Relaxed surfaces of MgLi6Br8 (Fm-3m)

Miller indices refer to the conventional cell with roughly a = 11.0 Å. A slab's termination, or an adsorbate's site, needn't be the most stable one. Unless it was free, the lattice is the bulk crystal's, which may come from another functional.

A (100) slab (16 Br, 12 Li and 2 Mg atoms), relaxed in r2SCAN with the first 15 atoms held:
30
Lattice="7.7636 0 0 0 7.7636 0 0 0 22.6282" pbc="T T F"
Br 0 0 9.831
Br 3.882 0 9.905
Li 1.941 1.941 9.905
Li 5.823 1.941 9.905
Br 0 3.882 9.905
Li 1.941 5.823 9.905
Li 5.823 5.823 9.905
Br 3.882 3.882 9.979
Li 3.882 0 12.65
Br 1.993 1.993 12.65
Br 5.771 1.993 12.65
Li 0 3.882 12.65
Mg 3.882 3.882 12.65
Br 1.993 5.771 12.65
Br 5.771 5.771 12.65
Br 1.847 1.847 7.064
Br 5.917 1.847 7.064
Br 1.847 5.917 7.064
Br 5.917 5.917 7.064
Mg 0 0 7.282
Li 3.882 0 7.273
Li 0 3.882 7.273
Li 1.839 1.839 15.254
Li 5.925 1.839 15.254
Li 1.839 5.925 15.254
Li 5.925 5.925 15.254
Br 3.882 0 15.409
Br 0 3.882 15.409
Br 3.882 3.882 15.351
Br 0 0 15.753

A (110) slab (24 Br, 18 Li and 3 Mg atoms), relaxed in r2SCAN:
45
Lattice="7.7636 0 0 0 10.9794 0 0 0 25.9654" pbc="T T F"
Br 1.96 5.526 7.155
Br 5.804 5.454 7.155
Li 5.818 3.112 7.661
Li 1.946 7.867 7.661
Li 0 5.49 8.878
Br 7.756 2.496 9.01
Mg 3.882 5.49 8.964
Br 0.007 8.483 9.01
Br 3.877 2.778 9.106
Br 3.887 8.201 9.106
Li 0 0 9.511
Br 1.975 5.487 10.909
Br 5.789 5.493 10.909
Li 1.955 2.812 11.018
Li 5.798 2.771 10.995
Li 1.966 8.208 10.995
Li 5.808 8.167 11.018
Br 1.937 0.017 11.131
Br 5.826 10.962 11.131
Mg 0 0 12.983
Li 3.882 0 12.983
Br 0 2.66 12.983
Br 3.882 2.785 12.983
Li 3.882 5.49 12.983
Br 3.882 8.194 12.983
Br 0 8.319 12.983
Br 5.826 0.017 14.835
Br 1.937 10.962 14.835
Li 5.808 2.812 14.947
Li 1.955 8.167 14.947
Li 1.966 2.771 14.97
Li 5.798 8.208 14.97
Br 1.975 5.493 15.056
Br 5.789 5.487 15.056
Li 0 0 16.454
Br 3.887 2.778 16.86
Br 3.877 8.201 16.86
Br 0.007 2.496 16.956
Mg 3.882 5.49 17.002
Br 7.756 8.483 16.956
Li 0 5.49 17.088
Li 1.946 3.112 18.304
Li 5.818 7.867 18.304
Br 1.96 5.454 18.81
Br 5.804 5.526 18.81

A (210) slab (40 Br, 30 Li and 5 Mg atoms), relaxed in r2SCAN with the first 30 atoms held:
75
Lattice="10.9794 0 0 -5.4897 12.2753 0 0 0 25.4666" pbc="T T F"
Br 5.49 3.716 10.81
Br 0 3.65 10.941
Li 2.745 3.683 10.876
Li 8.235 3.683 10.876
Br -2.671 9.82 10.876
Mg 0 9.82 10.876
Br 2.671 9.82 10.876
Li 2.745 0 12.103
Li 8.235 0 12.103
Br 0 0.066 12.136
Br -2.745 6.138 12.103
Li 0 6.138 12.103
Br 2.745 6.138 12.103
Li 5.49 6.138 12.103
Br 0 12.209 12.07
Mg 0 2.455 13.331
Br 2.671 2.455 13.331
Br 8.308 2.455 13.331
Li -2.745 8.593 13.331
Br 0 8.626 13.265
Li 2.745 8.593 13.331
Br 5.49 8.56 13.396
Br 0 4.844 14.525
Li 2.745 4.91 14.558
Li 8.235 4.91 14.558
Br 5.49 4.976 14.591
Br -2.745 11.048 14.558
Li 0 11.048 14.558
Br 2.745 11.048 14.558
Li 5.49 11.048 14.558
Br 0 2.522 7.003
Br 5.49 2.655 7.079
Br -2.723 8.767 7.123
Br 2.723 8.767 7.123
Li 0 8.782 7.434
Li 2.419 2.74 7.483
Li 8.561 2.74 7.483
Li 5.49 8.896 7.485
Br 5.49 11.208 8.241
Br 2.895 5.018 8.351
Br 8.084 5.018 8.351
Mg 5.49 4.795 8.518
Li -2.936 10.902 8.546
Li 2.936 10.902 8.546
Br 0 11.092 8.471
Li 0 1.322 9.296
Li 5.49 1.299 9.411
Li -2.737 7.457 9.392
Li 2.737 7.457 9.392
Br 2.756 1.24 9.546
Br 8.224 1.24 9.546
Br 5.49 7.292 9.472
Br 0 7.445 9.637
Br 5.49 1.226 15.784
Br 0 1.271 15.784
Br -2.821 7.396 15.851
Br 2.821 7.396 15.851
Mg 5.49 7.379 15.905
Li 2.71 1.196 15.995
Li 8.269 1.196 15.995
Li 5.49 3.896 16.888
Br 0 9.628 16.899
Li -2.807 9.992 16.91
Li 2.807 9.992 16.91
Br 2.788 3.621 16.986
Br 8.191 3.621 16.986
Li 0 3.792 16.952
Br 5.49 9.792 16.991
Mg 0 11.949 17.794
Li -2.43 5.91 17.911
Li 2.43 5.91 17.911
Br 5.49 6.103 18.223
Br -2.409 12.134 18.406
Br 2.409 12.134 18.406
Br 0 5.754 18.559

A (311) slab (64 Br, 48 Li and 8 Mg atoms), relaxed in r2SCAN with the first 38 atoms held:
120
Lattice="13.447 0 0 4.4823 14.8662 0 0 0 27.5617" pbc="T T F"
Li 1.121 1.689 12.126
Li 7.844 1.689 12.126
Li 2.241 5.406 12.126
Mg 8.965 5.406 12.126
Li 3.362 9.122 12.126
Li 10.085 9.122 12.126
Li 4.482 12.839 12.126
Mg 11.206 12.839 12.126
Br 10.055 3.104 12.931
Br 11.146 6.721 12.931
Br 12.296 10.537 12.931
Br 13.387 14.154 12.931
Br 3.332 3.05 13.02
Br 4.482 6.757 12.953
Br 5.573 10.483 13.02
Br 6.723 14.19 12.953
Li 4.482 0.676 13.781
Li 5.603 4.392 13.781
Li 12.326 4.392 13.781
Li 6.723 8.109 13.781
Li 7.844 11.825 13.781
Li 14.568 11.825 13.781
Br 7.874 5.735 14.542
Br 10.115 13.168 14.542
Br 6.723 2.027 14.608
Br 13.507 2.063 14.631
Br 14.598 5.68 14.631
Br 8.965 9.46 14.608
Br 15.748 9.497 14.631
Br 16.839 13.113 14.631
Mg 2.241 3.379 15.436
Li 8.965 3.379 15.436
Li 3.362 7.095 15.436
Li 10.085 7.095 15.436
Mg 4.482 10.812 15.436
Li 11.206 10.812 15.436
Li 5.603 14.528 15.436
Li 12.326 14.528 15.436
Br 6.034 2.126 7.483
Br 8.431 9.445 7.474
Li 12.636 8.358 7.679
Li 3.988 1.008 7.894
Br 13.585 6.105 7.916
Li 6.304 8.411 7.875
Br 14.697 9.655 7.915
Br 12.48 2.271 7.992
Br 6.799 6.021 8.021
Br 9.03 13.498 8.013
Br 15.793 13.506 7.997
Li 6.726 0.058 8.847
Li 9.591 11.182 8.848
Li 7.507 3.578 8.865
Li 8.886 7.333 8.903
Mg 13.225 0.021 9.001
Li 14.366 3.699 8.968
Mg 15.58 7.428 9.015
Li 16.721 11.376 8.986
Br 4.392 8.775 9.448
Br 2.146 1.315 9.535
Br 3.265 5.171 9.54
Br 5.527 12.638 9.578
Br 8.919 1.379 9.7
Br 10.078 5.089 9.687
Br 11.275 8.762 9.664
Br 12.285 12.49 9.685
Li 11.132 2.644 10.248
Li 5.575 6.207 10.315
Li 14.479 13.929 10.255
Li 7.83 13.756 10.372
Li 12.263 6.357 10.501
Li 13.437 10.228 10.48
Br 5.6 0.262 11.326
Br 6.756 4.087 11.348
Br 13.45 4.085 11.33
Br 7.875 7.721 11.321
Br 14.574 7.799 11.332
Br 9.004 11.482 11.344
Br 15.68 11.452 11.327
Br 12.306 0.371 11.362
Br 10.117 1.037 16.204
Br 3.353 1.06 16.211
Br 4.421 4.715 16.238
Br 11.213 4.757 16.232
Br 5.568 8.463 16.22
Br 12.34 8.464 16.225
Br 6.691 12.09 16.241
Br 13.442 12.127 16.233
Li 13.465 5.993 17.055
Li 14.627 9.868 17.08
Li 5.547 2.194 17.222
Li 7.77 9.693 17.209
Li 12.357 2.279 17.318
Li 15.808 13.533 17.303
Br 0.056 -0.001 17.858
Br 1.134 3.735 17.874
Br 15.619 7.46 17.906
Br 3.392 11.119 17.877
Br 6.878 0.055 17.993
Br 9.087 7.471 18.01
Br 7.879 3.636 18.051
Br 10.165 11.082 18.079
Mg 11.286 8.715 18.535
Mg 9.163 1.247 18.568
Li 10.226 4.945 18.59
Li 12.551 12.632 18.583
Li 2.475 1.043 18.695
Li 3.376 4.925 18.663
Li 4.894 8.523 18.717
Li 5.617 12.558 18.715
Br 4.389 2.686 19.531
Br 11.023 2.716 19.57
Br 12.211 6.518 19.644
Br 6.652 10.146 19.556
Br 13.25 10.09 19.646
Br 14.495 13.906 19.567
Li 6.133 4.402 19.659
Li 8.417 11.825 19.694
Li 14.249 7.868 19.883
Br 4.926 6.436 20.086
Br 7.331 13.885 20.095
